Relaxed structures from a DFT study of the surface groups on Si(111), with one CH3 on each top Si atom

They can include metastable forms, forms that only their symmetry keeps from distorting, and reference structures, such as a clean host or a free molecule. Many lattices were held, and may come from another functional. Learned potentials proposed many of the starting structures, and made any amorphous part.

A slab (9 C, 36 H and 54 Si atoms), relaxed in rev-vdW-DF2 with the first 27 atoms held:
99
Lattice="11.531 0 0 -5.7655 9.9861 0 0 0 21" pbc="T T F"
H 1.919 1.111 4.75
H 5.762 1.111 4.75
H 9.606 1.111 4.75
H -0.003 4.44 4.75
H 3.841 4.44 4.75
H 7.684 4.44 4.75
H -1.925 7.769 4.75
H 1.919 7.769 4.75
H 5.762 7.769 4.75
Si 1.922 1.11 6.245
Si 5.766 1.11 6.245
Si 9.609 1.11 6.245
Si 0 4.438 6.245
Si 3.844 4.438 6.245
Si 7.687 4.438 6.245
Si -1.922 7.767 6.245
Si 1.922 7.767 6.245
Si 5.766 7.767 6.245
Si 0 0 7.03
Si 3.844 0 7.03
Si 7.687 0 7.03
Si -1.922 3.329 7.03
Si 1.922 3.329 7.03
Si 5.766 3.329 7.03
Si -3.844 6.657 7.03
Si 0 6.657 7.03
Si 3.844 6.657 7.03
Si -0.001 0.001 9.386
Si 3.843 0.001 9.386
Si 7.686 0.001 9.386
Si -1.923 3.33 9.386
Si 1.921 3.33 9.386
Si 5.764 3.33 9.386
Si -3.845 6.658 9.386
Si -0.001 6.659 9.386
Si 3.842 6.658 9.386
Si -0.001 2.22 10.179
Si 3.843 2.22 10.179
Si 7.686 2.22 10.179
Si -1.923 5.549 10.179
Si 1.921 5.549 10.179
Si 5.765 5.549 10.179
Si -3.844 8.877 10.179
Si -0.001 8.877 10.179
Si 3.843 8.877 10.179
Si -0.002 2.219 12.535
Si 3.841 2.219 12.536
Si 7.685 2.219 12.536
Si -1.924 5.548 12.535
Si 1.92 5.548 12.535
Si 5.764 5.548 12.536
Si -3.846 8.877 12.535
Si -0.002 8.877 12.535
Si 3.842 8.877 12.535
Si 1.92 1.109 13.331
Si 5.764 1.109 13.332
Si 9.608 1.11 13.331
Si -0.001 4.438 13.331
Si 3.842 4.438 13.331
Si 7.686 4.438 13.331
Si -1.923 7.767 13.331
Si 1.921 7.767 13.33
Si 5.764 7.767 13.331
C 1.92 1.112 15.248
C 5.764 1.112 15.249
C 9.608 1.112 15.247
C -0.001 4.441 15.247
C 3.842 4.441 15.248
C 7.686 4.441 15.248
C -1.923 7.77 15.247
C 1.92 7.77 15.247
C 5.764 7.77 15.247
H 2.559 0.306 15.643
H 6.402 0.306 15.644
H 10.246 0.306 15.643
H 0.902 0.963 15.642
H 4.746 0.963 15.642
H 8.59 0.963 15.641
H 2.3 2.069 15.64
H 6.144 2.069 15.64
H 9.987 2.069 15.64
H 0.636 3.635 15.643
H 4.48 3.635 15.644
H 8.324 3.635 15.644
H -1.019 4.293 15.641
H 2.824 4.292 15.642
H 6.668 4.292 15.642
H 0.379 5.398 15.639
H 4.221 5.398 15.64
H 8.066 5.398 15.64
H -1.286 6.963 15.643
H 2.558 6.963 15.643
H 6.402 6.964 15.643
H -2.941 7.622 15.641
H 0.902 7.622 15.641
H 4.746 7.621 15.641
H -1.544 8.726 15.639
H 2.3 8.726 15.639
H 6.144 8.727 15.64

A slab (9 C, 36 H and 54 Si atoms), relaxed in PBEsol with the first 27 atoms held:
99
Lattice="11.531 0 0 -5.7655 9.9861 0 0 0 21" pbc="T T F"
H 1.919 1.111 4.75
H 5.762 1.111 4.75
H 9.606 1.111 4.75
H -0.003 4.44 4.75
H 3.841 4.44 4.75
H 7.684 4.44 4.75
H -1.925 7.769 4.75
H 1.919 7.769 4.75
H 5.762 7.769 4.75
Si 1.922 1.11 6.245
Si 5.766 1.11 6.245
Si 9.609 1.11 6.245
Si 0 4.438 6.245
Si 3.844 4.438 6.245
Si 7.687 4.438 6.245
Si -1.922 7.767 6.245
Si 1.922 7.767 6.245
Si 5.766 7.767 6.245
Si 0 0 7.03
Si 3.844 0 7.03
Si 7.687 0 7.03
Si -1.922 3.329 7.03
Si 1.922 3.329 7.03
Si 5.766 3.329 7.03
Si -3.844 6.657 7.03
Si 0 6.657 7.03
Si 3.844 6.657 7.03
Si -0.001 0.001 9.378
Si 3.843 0.001 9.377
Si 7.686 0.001 9.377
Si -1.923 3.33 9.377
Si 1.921 3.33 9.377
Si 5.764 3.33 9.378
Si -3.845 6.658 9.377
Si -0.001 6.658 9.377
Si 3.842 6.658 9.377
Si -0.001 2.22 10.161
Si 3.843 2.22 10.162
Si 7.686 2.22 10.162
Si -1.923 5.548 10.162
Si 1.921 5.548 10.162
Si 5.765 5.549 10.162
Si -3.844 8.877 10.162
Si -0.001 8.877 10.162
Si 3.843 8.877 10.161
Si -0.002 2.219 12.51
Si 3.842 2.219 12.511
Si 7.686 2.219 12.511
Si -1.924 5.548 12.51
Si 1.92 5.548 12.511
Si 5.764 5.548 12.511
Si -3.846 8.877 12.511
Si -0.002 8.877 12.511
Si 3.842 8.877 12.51
Si 1.92 1.109 13.302
Si 5.764 1.109 13.302
Si 9.608 1.109 13.301
Si -0.001 4.438 13.301
Si 3.842 4.438 13.302
Si 7.686 4.438 13.302
Si -1.923 7.767 13.301
Si 1.92 7.767 13.301
Si 5.764 7.767 13.302
C 1.921 1.112 15.209
C 5.765 1.112 15.209
C 9.608 1.112 15.209
C -0.001 4.44 15.208
C 3.842 4.441 15.209
C 7.687 4.441 15.209
C -1.923 7.769 15.209
C 1.921 7.77 15.208
C 5.764 7.77 15.209
H 2.562 0.307 15.604
H 6.406 0.306 15.604
H 10.25 0.307 15.603
H 0.901 0.961 15.602
H 4.745 0.96 15.602
H 8.589 0.961 15.602
H 2.298 2.072 15.6
H 6.142 2.071 15.6
H 9.986 2.072 15.6
H 0.64 3.634 15.603
H 4.484 3.635 15.604
H 8.328 3.635 15.604
H -1.02 4.289 15.601
H 2.823 4.289 15.602
H 6.668 4.29 15.602
H 0.377 5.4 15.599
H 4.22 5.4 15.6
H 8.065 5.4 15.6
H -1.282 6.963 15.603
H 2.562 6.964 15.603
H 6.406 6.964 15.604
H -2.942 7.618 15.602
H 0.902 7.619 15.601
H 4.745 7.618 15.602
H -1.545 8.729 15.6
H 2.299 8.729 15.599
H 6.142 8.729 15.6
